Relaxed structures: Fd-3m ZrW2(110) on F-43m AlP(110)

1 cell of ZrW2(110) on 2 of AlP(110), with [1-10] along [001]; the film is strained by +1.6% and +1.6% in the plane and −1.1% along its normal. The learned potential PET-MAD placed the film on the substrate, for up to three pairs of terminations. DFT then relaxed up to 6 Å on each side of the interface, with the rest of the substrate held and the rest of the film rigid, and the same atoms of each slab alone.

The interface (20 Al, 20 P, 20 W and 10 Zr atoms), relaxed in r2SCAN+rVV10:
70
Lattice="0 5.4636 0 -7.7267 0 0 0 0 44.8" pbc="T T F"
P -3.868 1.223 6.836
P -0.005 1.223 6.836
Al -5.799 2.326 7.444
Al -1.936 2.326 7.444
Al -3.864 0.003 8.858
Al -0.001 0.003 8.858
P -5.797 4.099 8.953
P -1.934 4.099 8.953
P -3.863 1.342 10.851
P 0 1.342 10.851
Al -5.794 2.717 10.89
Al -1.93 2.717 10.89
Al -3.863 0 12.798
Al 0 0 12.798
P -5.795 4.098 12.798
P -1.932 4.098 12.798
P -3.863 1.366 14.73
P 0 1.366 14.73
Al -5.795 2.732 14.73
Al -1.932 2.732 14.73
Al -3.863 0 16.662
Al 0 0 16.662
P -5.795 4.098 16.662
P -1.932 4.098 16.662
P -3.863 1.366 18.593
P 0 1.366 18.593
Al -5.795 2.732 18.593
Al -1.932 2.732 18.593
Al -0.047 0.007 20.544
P -1.926 4.053 20.537
P -5.815 4.152 20.5
Al -3.829 5.439 20.497
P -3.867 1.457 22.342
Al -5.885 2.66 22.288
Al -1.843 2.761 22.534
P -0.007 1.239 22.555
P -1.813 4.47 24.242
Al -4.24 0.332 24.335
P -6.152 3.266 24.541
Al -7.498 0.415 24.922
W -3.554 3.079 25.122
W -5.479 1.733 26.377
Zr -0.564 3.154 26.4
W -5.429 4.581 26.407
Zr -2.502 0.439 26.531
W -7.37 0.42 27.669
W -3.482 3.147 27.688
Zr -4.475 0.408 29.041
W -1.55 1.785 29.043
Zr -6.366 3.156 29.024
W -1.548 4.512 29.04
W -7.345 0.413 30.37
W -3.489 3.142 30.358
Zr -2.514 0.411 31.696
W -5.417 1.777 31.694
Zr -0.589 3.144 31.693
W -5.416 4.508 31.692
W -7.337 0.411 33.017
W -3.473 3.143 32.989
Zr -4.481 0.409 34.358
W -1.525 1.763 34.354
Zr -6.38 3.139 34.394
W -1.527 4.52 34.356
W -3.474 3.143 35.609
W -7.359 0.41 35.8
Zr -2.619 0.408 36.877
Zr -0.689 3.143 36.879
W -5.439 1.752 36.956
W -5.435 4.532 36.965
W -3.555 3.145 38.043

The strained slab of Fd-3m ZrW2(110) alone (20 W and 10 Zr atoms), relaxed in r2SCAN+rVV10:
30
Lattice="0 5.4636 0 -7.7267 0 0 0 0 25.92" pbc="T T F"
W -3.592 3.134 6.564
W -5.479 1.75 7.682
Zr -0.695 3.134 7.739
W -5.479 4.518 7.682
Zr -2.67 0.402 7.753
W -7.338 0.402 8.922
W -3.543 3.134 9.024
Zr -4.506 0.402 10.316
W -1.581 1.764 10.303
Zr -6.416 3.134 10.285
W -1.581 4.504 10.303
W -7.376 0.402 11.627
W -3.519 3.134 11.654
Zr -2.547 0.402 12.965
W -5.45 1.768 12.963
Zr -0.622 3.135 12.962
W -5.449 4.499 12.961
W -7.37 0.402 14.286
W -3.506 3.134 14.258
Zr -4.514 0.4 15.627
W -1.558 1.754 15.623
W -1.56 4.511 15.625
Zr -6.414 3.13 15.663
W -3.508 3.134 16.878
W -7.392 0.401 17.069
Zr -2.652 0.4 18.146
Zr -0.722 3.135 18.148
W -5.473 1.743 18.225
W -5.468 4.523 18.234
W -3.589 3.136 19.312

The interface (20 Al, 20 P, 20 W and 10 Zr atoms), relaxed in r2SCAN+rVV10:
70
Lattice="0 5.4636 0 -7.7267 0 0 0 0 44.8" pbc="T T F"
P -3.868 1.223 7.276
P -0.005 1.223 7.276
Al -5.799 2.326 7.884
Al -1.936 2.326 7.884
Al -3.864 0.003 9.299
Al -0.001 0.003 9.299
P -5.797 4.099 9.393
P -1.934 4.099 9.393
P -3.863 1.342 11.292
P 0 1.342 11.292
Al -5.794 2.717 11.331
Al -1.93 2.717 11.331
Al -3.863 0 13.238
Al 0 0 13.238
P -5.795 4.098 13.238
P -1.932 4.098 13.238
P -3.863 1.366 15.17
P 0 1.366 15.17
Al -5.795 2.732 15.17
Al -1.932 2.732 15.17
Al -3.863 0 17.102
Al 0 0 17.102
P -5.795 4.098 17.102
P -1.932 4.098 17.102
P -3.863 1.366 19.033
P 0 1.366 19.033
Al -5.795 2.732 19.033
Al -1.932 2.732 19.033
P -5.773 4.16 20.876
Al -3.836 0.041 21.021
P -1.959 4.072 21.008
Al -0.042 5.439 20.966
Al -5.764 2.617 22.613
P -0.018 1.393 22.861
Al -1.944 2.769 23.01
P -3.819 1.265 23.12
P -5.891 4.154 24.395
Al -7.266 0.387 24.98
P -2.045 4.082 25.03
Al -4.609 2.424 25.168
W -4.012 5.369 25.684
W -0.059 2.875 25.831
W -5.892 4.098 27.107
Zr -1.131 0.016 27.226
W -5.915 1.344 27.164
Zr -2.955 2.739 27.273
W -3.982 0.001 28.422
W -0.117 2.747 28.445
Zr -6.872 0.014 29.781
W -2.052 1.376 29.811
Zr -4.96 2.741 29.781
W -2.053 4.111 29.801
W -3.985 0.014 31.113
W -0.123 2.748 31.115
Zr -1.09 0.015 32.444
W -5.917 1.379 32.443
Zr -3.015 2.746 32.446
W -5.918 4.111 32.444
W -3.98 0.015 33.76
W -0.123 2.746 33.761
Zr -6.854 0.011 35.108
W -2.051 1.379 35.136
Zr -4.976 2.744 35.107
W -2.049 4.112 35.137
W -3.976 0.016 36.492
W -0.119 2.747 36.499
Zr -1.031 0.016 37.567
W -5.911 1.378 37.593
Zr -3.068 2.748 37.566
W -5.912 4.115 37.593

The strained slab of Fd-3m ZrW2(110) alone (20 W and 10 Zr atoms), relaxed in r2SCAN+rVV10:
30
Lattice="0 5.4636 0 -7.7267 0 0 0 0 25.6" pbc="T T F"
W -3.986 0.107 7.004
W -0.18 2.841 7.005
W -5.946 1.475 8.087
W -5.947 4.207 8.086
Zr -1.124 0.109 8.19
Zr -3.042 2.841 8.19
W -4.009 0.109 9.45
W -0.157 2.841 9.451
Zr -6.908 0.11 10.775
W -2.083 1.476 10.816
Zr -4.985 2.841 10.776
W -2.083 4.207 10.817
W -4.014 0.109 12.117
W -0.153 2.843 12.119
Zr -1.119 0.11 13.447
W -5.946 1.474 13.446
Zr -3.045 2.841 13.45
W -5.947 4.206 13.448
W -4.009 0.11 14.764
W -0.152 2.841 14.765
Zr -6.883 0.106 16.112
W -2.081 1.475 16.14
Zr -5.005 2.839 16.11
W -2.079 4.207 16.14
W -4.005 0.111 17.495
W -0.149 2.842 17.503
Zr -1.06 0.111 18.571
W -5.94 1.473 18.597
Zr -3.097 2.843 18.57
W -5.941 4.21 18.596

The interface (20 Al, 20 P, 20 W and 10 Zr atoms), relaxed in r2SCAN+rVV10:
70
Lattice="0 5.4636 0 -7.7267 0 0 0 0 44.8" pbc="T T F"
P -3.868 1.223 6.864
P -0.005 1.223 6.864
Al -5.799 2.326 7.472
Al -1.936 2.326 7.472
Al -3.864 0.003 8.887
Al -0.001 0.003 8.887
P -5.797 4.099 8.981
P -1.934 4.099 8.981
P -3.863 1.342 10.88
P 0 1.342 10.88
Al -5.794 2.717 10.919
Al -1.93 2.717 10.919
Al -3.863 0 12.827
Al 0 0 12.827
P -5.795 4.098 12.827
P -1.932 4.098 12.827
P -3.863 1.366 14.758
P 0 1.366 14.758
Al -5.795 2.732 14.758
Al -1.932 2.732 14.758
Al -3.863 0 16.69
Al 0 0 16.69
P -5.795 4.098 16.69
P -1.932 4.098 16.69
P -3.863 1.366 18.622
P 0 1.366 18.622
Al -5.795 2.732 18.622
Al -1.932 2.732 18.622
P -1.944 4.152 20.501
Al -7.66 5.381 20.462
Al -3.888 0.032 20.602
P -5.743 4.033 20.652
P -7.701 1.431 22.215
Al -1.957 2.702 22.323
P -3.859 1.327 22.619
Al -5.805 2.761 22.736
Al -0.121 0.325 24.188
P -2.043 3.645 24.458
Al -3.118 0.685 24.848
P -6.224 3.802 24.945
W -1.064 2.133 26.206
Zr -5.928 0.807 26.308
Zr -3.961 3.546 26.317
W -1.131 4.907 26.347
W -3.048 0.81 27.513
W -6.918 3.537 27.494
Zr -0.146 0.806 28.875
W -4.977 2.171 28.855
Zr -2.063 3.524 28.867
W -4.987 4.897 28.851
W -3.049 0.804 30.203
W -6.923 3.529 30.194
Zr -5.944 0.802 31.524
W -1.12 2.167 31.522
Zr -4.019 3.535 31.521
W -1.119 4.899 31.521
W -3.05 0.802 32.852
W -6.915 3.536 32.854
Zr -0.157 0.8 34.222
W -4.98 2.166 34.178
Zr -2.079 3.532 34.222
W -4.981 4.898 34.18
W -3.063 0.801 35.527
W -6.897 3.533 35.528
Zr -5.947 0.799 36.789
Zr -4.013 3.533 36.788
W -1.122 2.159 36.914
W -1.115 4.891 36.912
W -3.104 0.797 37.967
W -6.859 3.527 37.967

The strained slab of Fd-3m ZrW2(110) alone (20 W and 10 Zr atoms), relaxed in r2SCAN+rVV10:
30
Lattice="0 5.4636 0 -7.7267 0 0 0 0 25.6" pbc="T T F"
Zr -5.91 0.781 7.002
W -1.03 2.147 6.996
Zr -3.876 3.513 7.002
W -1.029 4.879 6.996
W -2.93 0.781 8.161
W -6.856 3.513 8.162
Zr -0.086 0.781 9.498
W -4.893 2.147 9.486
Zr -1.974 3.513 9.497
W -4.893 4.879 9.486
W -2.965 0.781 10.84
W -6.821 3.513 10.841
Zr -5.855 0.781 12.154
W -1.031 2.147 12.151
Zr -3.93 3.514 12.151
W -1.03 4.878 12.15
W -2.961 0.781 13.482
W -6.826 3.515 13.484
W -4.891 2.145 14.808
W -4.892 4.878 14.809
Zr -0.067 0.779 14.851
Zr -1.99 3.511 14.851
W -2.974 0.78 16.156
W -6.808 3.512 16.158
Zr -5.858 0.779 17.419
Zr -3.924 3.512 17.417
W -1.033 2.139 17.544
W -1.026 4.87 17.541
W -3.015 0.777 18.597
W -6.769 3.506 18.596
